Relaxed crystal structures

ZnHfN2 (Pmc21), relaxed in r2SCAN:
{"group": "Pmc2_1", "cell": {"a": 3.469, "b": 5.825, "c": 5.283}, "sites": [["Hf", "2a", 0, 0.3191, 0], ["Zn", "2b", 0.5, 0.8271, 0.0022], ["N", "2a", 0, 0.3428, 0.3894], ["N", "2b", 0.5, 0.8396, 0.3894]]}

ZnHfN2 (P2/m), relaxed in r2SCAN:
{"group": "P2/m", "cell": {"a": 5.721, "b": 3.198, "c": 5.31, "beta": 91.57}, "sites": [["Hf", "1a", 0, 0, 0], ["Hf", "1e", 0.5, 0.5, 0], ["N", "2m", 0.3414, 0, 0.2108], ["N", "2n", 0.8353, 0.5, 0.2229], ["Zn", "2m", 0.261, 0, 0.556]]}

ZnHfN2 (I-42d), relaxed in r2SCAN:
{"group": "I-42d", "cell": {"a": 4.701, "c": 9.728}, "sites": [["Zn", "4a", 0, 0, 0], ["Hf", "4b", 0, 0, 0.5], ["N", "8d", 0.2535, 0.25, 0.125]]}

LuZnON (P3m1), relaxed in r2SCAN:
{"group": "P3m1", "cell": {"a": 3.337, "c": 5.279}, "sites": [["Lu", "1a", 0, 0, 0], ["O", "1b", "1/3", "2/3", 0.2059], ["Zn", "1b", "1/3", "2/3", 0.5743], ["N", "1c", "2/3", "1/3", 0.7442]]}
